Relaxed surfaces of NiZn (P4/mmm)

Miller indices refer to the conventional cell with roughly a = 2.7 Å, c = 3.2 Å. A slab's termination, or an adsorbate's site, needn't be the most stable one. Unless it was free, the lattice is the bulk crystal's, which may come from another functional.

A (101) slab with H added as an adsorbate (HNi20Zn20), relaxed in r2SCAN with the first 24 atoms held:
41
Lattice="5.383 4.1752 0 -5.383 4.1752 0 0 0 22.2104" pbc="T T F"
Zn -1.346 2.159 5.63
Zn 1.346 2.159 5.63
Zn -1.346 6.334 5.63
Zn 1.346 6.334 5.63
Ni 0 0.069 5.861
Ni -2.691 4.244 5.861
Ni 0 4.244 5.861
Ni 2.691 4.244 5.861
Ni -2.691 2.493 7.763
Ni 0 2.493 7.763
Ni 2.691 2.493 7.763
Zn -4.037 4.597 7.833
Zn -1.346 4.597 7.833
Zn 1.346 4.597 7.833
Zn 4.037 4.597 7.833
Ni 0 6.668 7.763
Ni 0 0.705 9.855
Zn -1.346 2.793 9.855
Zn 1.346 2.793 9.855
Ni -2.691 4.88 9.855
Ni 0 4.88 9.855
Ni 2.691 4.88 9.855
Zn -1.346 6.968 9.855
Zn 1.346 6.968 9.855
Ni -2.692 3.108 11.946
Ni 0.006 3.104 11.949
Ni 2.686 3.104 11.949
Zn -4.037 5.175 11.874
Zn -1.327 5.177 11.886
Zn 1.346 5.182 11.874
Zn 4.018 5.177 11.886
Ni 0.001 7.283 11.946
Ni -0.015 1.326 13.84
Ni -2.676 5.501 13.84
Ni 0.03 5.5 13.898
Ni 2.661 5.5 13.898
Zn -4.037 3.438 14.077
Zn -1.352 3.41 14.082
Zn 1.346 3.372 14.088
Zn 4.044 3.41 14.082
H 1.346 5.214 14.862

A (101) slab with H added as an adsorbate (HNi20Zn20), relaxed in r2SCAN with the first 24 atoms held:
41
Lattice="5.383 4.1752 0 -5.383 4.1752 0 0 0 22.2104" pbc="T T F"
Zn -1.346 2.159 5.63
Zn 1.346 2.159 5.63
Zn -1.346 6.334 5.63
Zn 1.346 6.334 5.63
Ni 0 0.069 5.861
Ni -2.691 4.244 5.861
Ni 0 4.244 5.861
Ni 2.691 4.244 5.861
Ni -2.691 2.493 7.763
Ni 0 2.493 7.763
Ni 2.691 2.493 7.763
Zn -4.037 4.597 7.833
Zn -1.346 4.597 7.833
Zn 1.346 4.597 7.833
Zn 4.037 4.597 7.833
Ni 0 6.668 7.763
Ni 0 0.705 9.855
Zn -1.346 2.793 9.855
Zn 1.346 2.793 9.855
Ni -2.691 4.88 9.855
Ni 0 4.88 9.855
Ni 2.691 4.88 9.855
Zn -1.346 6.968 9.855
Zn 1.346 6.968 9.855
Ni 2.692 3.078 11.947
Zn -4.038 5.153 11.866
Zn -1.345 5.153 11.865
Zn 1.352 5.163 11.885
Zn 4.035 5.162 11.882
Ni -2.691 3.069 11.966
Ni 0.01 3.094 11.962
Ni -0.011 7.27 11.966
Ni 0.041 1.358 13.843
Ni -2.692 5.505 13.828
Ni -0.038 5.531 13.843
Ni 2.702 5.511 13.892
Zn -4.034 3.417 14.089
Zn -1.344 3.422 14.089
Zn 1.341 3.447 14.096
Zn 4.043 3.442 14.103
H 2.806 4.586 15.115

A (101) slab with S added as an adsorbate (Ni20SZn20), relaxed in r2SCAN with the first 24 atoms held:
41
Lattice="5.383 4.1752 0 -5.383 4.1752 0 0 0 22.2104" pbc="T T F"
Zn -1.346 2.159 5.63
Zn 1.346 2.159 5.63
Zn -1.346 6.334 5.63
Zn 1.346 6.334 5.63
Ni 0 0.069 5.861
Ni -2.691 4.244 5.861
Ni 0 4.244 5.861
Ni 2.691 4.244 5.861
Ni -2.691 2.493 7.763
Ni 0 2.493 7.763
Ni 2.691 2.493 7.763
Zn -4.037 4.597 7.833
Zn -1.346 4.597 7.833
Zn 1.346 4.597 7.833
Zn 4.037 4.597 7.833
Ni 0 6.668 7.763
Ni 0 0.705 9.855
Zn -1.346 2.793 9.855
Zn 1.346 2.793 9.855
Ni -2.691 4.88 9.855
Ni 0 4.88 9.855
Ni 2.691 4.88 9.855
Zn -1.346 6.968 9.855
Zn 1.346 6.968 9.855
Ni -2.684 3.103 11.937
Zn -4.037 5.165 11.864
Zn -1.322 5.173 11.876
Zn 1.346 5.184 11.929
Zn 4.013 5.173 11.876
Ni -0.008 7.278 11.937
Ni 0.017 3.097 11.952
Ni 2.674 3.097 11.952
Ni -0.011 1.314 13.821
Ni -2.68 5.489 13.821
Ni -0.045 5.539 13.95
Ni 2.736 5.539 13.95
Zn 1.346 3.314 14.136
Zn -4.037 3.445 14.081
Zn -1.345 3.422 14.061
Zn 4.036 3.422 14.061
S 1.346 5.169 15.567

A (101) slab with S added as an adsorbate (Ni20SZn20), relaxed in r2SCAN with the first 24 atoms held:
41
Lattice="5.383 4.1752 0 -5.383 4.1752 0 0 0 22.2104" pbc="T T F"
Zn -1.346 2.159 5.63
Zn 1.346 2.159 5.63
Zn -1.346 6.334 5.63
Zn 1.346 6.334 5.63
Ni 0 0.069 5.861
Ni -2.691 4.244 5.861
Ni 0 4.244 5.861
Ni 2.691 4.244 5.861
Ni -2.691 2.493 7.763
Ni 0 2.493 7.763
Ni 2.691 2.493 7.763
Zn -4.037 4.597 7.833
Zn -1.346 4.597 7.833
Zn 1.346 4.597 7.833
Zn 4.037 4.597 7.833
Ni 0 6.668 7.763
Ni 0 0.705 9.855
Zn -1.346 2.793 9.855
Zn 1.346 2.793 9.855
Ni -2.691 4.88 9.855
Ni 0 4.88 9.855
Ni 2.691 4.88 9.855
Zn -1.346 6.968 9.855
Zn 1.346 6.968 9.855
Ni 0 3.091 11.93
Zn -4.056 5.176 11.887
Zn -1.351 5.172 11.87
Zn 1.351 5.172 11.87
Zn 4.056 5.176 11.887
Ni 0 7.27 11.95
Ni -2.713 3.11 11.972
Ni 2.713 3.11 11.972
Ni -2.69 5.523 13.836
Ni 0 5.492 13.824
Ni 2.69 5.523 13.836
Ni 0 1.457 13.908
Zn -3.991 3.378 14.131
Zn 3.991 3.378 14.131
Zn -1.348 3.461 14.052
Zn 1.348 3.461 14.052
S 0 0.239 15.663
